Relaxed structures from a DFT study of gaseous Ga(vinyl); name: vinylgallium

They can include metastable forms and fragments. An ion may have rearranged or come apart. Learned potentials proposed many of the starting structures.

The neutral form of Ga(vinyl) (2 C, 1 Ga and 3 H atoms, singlet), relaxed in ωB97X-D3(BJ):
6
pbc="F F F"
Ga -1.181 1.666 -0.83
C 0.613 -0.138 0.284
C -0.623 -0.178 -0.225
H 1.181 0.796 0.334
H 1.141 -1.005 0.68
H -1.131 -1.142 -0.243

The cation of Ga(vinyl) (2 C, 1 Ga and 3 H atoms, charge +1, doublet), relaxed in ωB97X-D3(BJ):
6
pbc="F F F"
Ga -1.702 -1.088 -0.929
C 0.575 0.449 -0.151
C -0.353 -0.325 0.38
H 0.649 0.687 -1.208
H 1.334 0.893 0.493
H -0.504 -0.616 1.415

The anion of Ga(vinyl) (2 C, 1 Ga and 3 H atoms, charge -1, doublet), relaxed in ωB97X-D3(BJ):
6
pbc="F F F"
Ga -1.474 1.613 -0.956
C 0.685 -0.166 0.323
C -0.542 -0.047 -0.22
H 1.35 0.694 0.424
H 1.094 -1.108 0.694
H -1.113 -0.986 -0.266
